Relaxed surfaces of Pd2MgSb (Fm-3m)

Miller indices refer to the conventional cell with roughly a = 6.5 Å. A slab's termination, or an adsorbate's site, needn't be the most stable one. Unless it was free, the lattice is the bulk crystal's, which may come from another functional.

A (110) slab (4 Mg, 8 Pd and 4 Sb atoms), relaxed in RPBE:
16
Lattice="4.6751 0 0 0 6.6116 0 0 0 21.3326" pbc="T T F"
Sb 0 3.306 7.007
Mg 0 0 7.193
Pd 2.338 1.75 7.394
Pd 2.338 4.861 7.394
Pd 0 1.77 9.424
Pd 0 4.842 9.424
Sb 2.338 0 9.462
Mg 2.338 3.306 9.637
Mg 0 0 11.695
Pd 2.338 1.536 11.909
Sb 0 3.306 11.87
Pd 2.338 5.075 11.909
Pd 0 1.555 13.938
Pd 0 5.056 13.938
Mg 2.338 3.306 14.14
Sb 2.338 0 14.325

A (110) slab with O added as an adsorbate (8 Mg, 1 O, 16 Pd and 8 Sb atoms), relaxed in RPBE with the first 16 atoms held:
33
Lattice="4.6751 6.6116 0 -4.6751 6.6116 0 0 0 21.3326" pbc="T T F"
Sb 0 3.306 5.757
Sb 0 9.917 5.757
Mg 0 0 5.943
Mg 0 6.612 5.943
Pd -2.338 4.861 6.144
Pd 2.338 4.861 6.144
Pd -2.338 8.362 6.144
Pd 2.338 8.362 6.144
Pd 0 1.77 8.174
Pd 0 4.842 8.174
Sb -2.338 6.612 8.212
Sb 2.338 6.612 8.212
Pd 0 8.381 8.174
Pd 0 11.453 8.174
Mg -2.338 3.306 8.387
Mg 2.338 3.306 8.387
Mg 0 6.675 10.424
Mg 0 13.162 10.421
Sb 0 3.306 10.546
Sb 0 9.92 10.597
Pd -2.3 4.896 10.853
Pd 2.3 4.896 10.853
Pd -2.372 8.333 10.854
Pd 2.372 8.333 10.854
Pd 0 1.215 12.701
Pd 0 5.406 12.712
Pd 0 8.3 12.728
Pd 0 11.54 12.725
Sb -2.339 6.614 13.097
Sb 2.339 6.614 13.097
Mg -1.882 3.309 13.228
Mg 1.882 3.309 13.228
O 0 3.309 13.833

A (110) slab with O added as an adsorbate (8 Mg, 1 O, 16 Pd and 8 Sb atoms), relaxed in RPBE with the first 16 atoms held:
33
Lattice="4.6751 6.6116 0 -4.6751 6.6116 0 0 0 21.3326" pbc="T T F"
Sb 0 3.306 5.757
Sb 0 9.917 5.757
Mg 0 0 5.943
Mg 0 6.612 5.943
Pd -2.338 4.861 6.144
Pd 2.338 4.861 6.144
Pd -2.338 8.362 6.144
Pd 2.338 8.362 6.144
Pd 0 1.77 8.174
Pd 0 4.842 8.174
Sb -2.338 6.612 8.212
Sb 2.338 6.612 8.212
Pd 0 8.381 8.174
Pd 0 11.453 8.174
Mg -2.338 3.306 8.387
Mg 2.338 3.306 8.387
Mg -4.492 6.548 10.444
Mg -0.103 6.701 10.433
Sb 0.047 3.311 10.567
Sb 0.042 9.938 10.579
Pd 2.317 5.07 10.714
Pd 2.486 8.143 10.675
Pd -2.284 4.655 11.046
Pd -2.279 8.61 11.103
Pd 0.054 1.244 12.7
Pd 0.048 5.415 12.682
Pd 0.193 8.334 12.731
Pd -0.029 11.542 12.748
Sb -2.292 6.617 13.036
Sb 2.394 6.627 13.105
Mg -1.827 3.24 13.347
Mg 1.887 3.428 13.369
O 0.027 3.333 13.953

A (110) slab with CO added as an adsorbate (1 C, 8 Mg, 1 O, 16 Pd and 8 Sb atoms), relaxed in RPBE with the first 16 atoms held:
34
Lattice="4.6751 6.6116 0 -4.6751 6.6116 0 0 0 21.3326" pbc="T T F"
Sb 0 3.306 5.757
Sb 0 9.917 5.757
Mg 0 0 5.943
Mg 0 6.612 5.943
Pd -2.338 4.861 6.144
Pd 2.338 4.861 6.144
Pd -2.338 8.362 6.144
Pd 2.338 8.362 6.144
Pd 0 1.77 8.174
Pd 0 4.842 8.174
Sb -2.338 6.612 8.212
Sb 2.338 6.612 8.212
Pd 0 8.381 8.174
Pd 0 11.453 8.174
Mg -2.338 3.306 8.387
Mg 2.338 3.306 8.387
Mg 4.634 6.569 10.408
Mg -0.05 6.539 10.52
Sb -0.041 3.315 10.565
Pd -2.356 8.13 10.631
Pd 2.243 8.121 10.629
Sb -0.04 9.91 10.596
Pd -2.326 5.01 10.809
Pd 2.212 5.013 10.814
Pd -0.054 1.522 12.591
Pd -0.047 8.158 12.687
Pd -0.045 11.671 12.671
Mg -2.307 9.832 12.91
Mg 2.217 9.825 12.908
Pd -0.055 4.654 13.067
Sb -2.404 6.649 13.062
Sb 2.309 6.643 13.065
C -0.036 4.454 14.979
O -0.017 4.32 16.128

A (110) slab with CO added as an adsorbate (1 C, 8 Mg, 1 O, 16 Pd and 8 Sb atoms), relaxed in RPBE with the first 16 atoms held:
34
Lattice="4.6751 6.6116 0 -4.6751 6.6116 0 0 0 21.3326" pbc="T T F"
Sb 0 3.306 5.757
Sb 0 9.917 5.757
Mg 0 0 5.943
Mg 0 6.612 5.943
Pd -2.338 4.861 6.144
Pd 2.338 4.861 6.144
Pd -2.338 8.362 6.144
Pd 2.338 8.362 6.144
Pd 0 1.77 8.174
Pd 0 4.842 8.174
Sb -2.338 6.612 8.212
Sb 2.338 6.612 8.212
Pd 0 8.381 8.174
Pd 0 11.453 8.174
Mg -2.338 3.306 8.387
Mg 2.338 3.306 8.387
Mg 0 0.041 10.475
Sb 0 3.306 10.516
Mg 0 6.571 10.475
Sb 0 9.917 10.598
Pd -2.311 5.051 10.729
Pd 2.311 5.051 10.729
Pd -2.364 8.172 10.729
Pd 2.364 8.172 10.729
Pd 0 8.103 12.67
Pd 0 11.731 12.67
Mg -2.179 9.917 12.907
Mg 2.179 9.917 12.907
Pd 0 1.852 12.987
Pd 0 4.76 12.987
Sb -2.338 6.612 13.091
Sb 2.338 6.612 13.091
C 0 3.306 14.449
O 0 3.306 15.629

A (110) slab (8 Mg, 16 Pd and 8 Sb atoms), relaxed in RPBE with the first 16 atoms held:
32
Lattice="4.6751 6.6116 0 -4.6751 6.6116 0 0 0 21.3326" pbc="T T F"
Sb 0 3.306 5.757
Sb 0 9.917 5.757
Mg 0 0 5.943
Mg 0 6.612 5.943
Pd -2.338 4.861 6.144
Pd 2.338 4.861 6.144
Pd -2.338 8.362 6.144
Pd 2.338 8.362 6.144
Pd 0 1.77 8.174
Pd 0 4.842 8.174
Sb -2.338 6.612 8.212
Sb 2.338 6.612 8.212
Pd 0 8.381 8.174
Pd 0 11.453 8.174
Mg -2.338 3.306 8.387
Mg 2.338 3.306 8.387
Mg 4.631 6.606 10.445
Mg -0.045 6.602 10.452
Sb -0.038 3.299 10.616
Sb -0.038 9.91 10.617
Pd -2.392 5.065 10.662
Pd 2.283 5.064 10.662
Pd -2.39 8.144 10.657
Pd 2.281 8.143 10.656
Pd -0.049 1.549 12.684
Pd -0.049 5.038 12.692
Pd -0.049 8.158 12.687
Pd -0.049 11.665 12.683
Mg 2.295 3.296 12.884
Mg 2.291 9.907 12.884
Sb -2.383 6.604 13.075
Sb 2.29 6.604 13.075
